Relaxed structures: Ti3C2F

The amount of N in Ti3C2F was varied, by putting it in place of one C atom in cells of 24 and 12 atoms. In each cell the atoms and the lattice relaxed.

Ti3C2F (P-4m2), relaxed in PBEsol:
{"group": "P-4m2", "cell": {"a": 2.902, "c": 8.006}, "sites": [["C", "2g", 0, 0.5, 0.3043], ["F", "1a", 0, 0, 0], ["Ti", "1d", 0, 0, 0.5], ["Ti", "2g", 0, 0.5, 0.7928]]}

N substituting for C in Ti3C2F (P-4m2), 12.5% N, relaxed in PBEsol:
24
Lattice="0 5.8001 0 -5.8021 0 0 2.9011 2.9001 7.8854" pbc="T T T"
Ti -4.352 2.9 1.515
Ti -4.352 5.8 1.518
Ti -1.451 2.9 1.645
Ti -1.451 5.8 1.673
C -2.919 1.449 2.395
C 0.018 1.449 2.395
C -2.919 4.352 2.395
C 0.018 4.352 2.395
Ti -2.901 2.9 3.941
Ti 0 2.9 3.941
Ti -2.941 5.8 3.96
Ti 0.04 5.8 3.96
C 1.451 2.9 5.449
C -1.451 2.9 5.543
C -1.451 5.8 5.494
N 1.451 5.8 5.496
Ti -2.867 4.343 6.296
Ti -0.034 4.343 6.296
Ti -2.867 7.257 6.296
Ti -0.034 7.257 6.296
F 0.159 2.9 7.883
F 2.742 2.9 7.883
F 0.169 5.8 7.864
F 2.732 5.8 7.864

N substituting for C in Ti3C2F (P-4m2), 25% N, relaxed in PBEsol:
12
Lattice="-2.8839 2.8936 0 -2.8839 -2.8936 0 2.8839 0 7.9441" pbc="T T T"
Ti -4.326 0 1.613
Ti -1.442 0 1.649
C -2.884 -1.447 2.419
C -2.884 1.447 2.419
Ti -2.916 0 3.976
Ti 0.032 0 3.976
C -1.442 0 5.516
N 1.442 0 5.577
Ti 0 -1.447 6.301
Ti 0 1.447 6.301
F 0.049 0 7.932
F 2.835 0 7.932
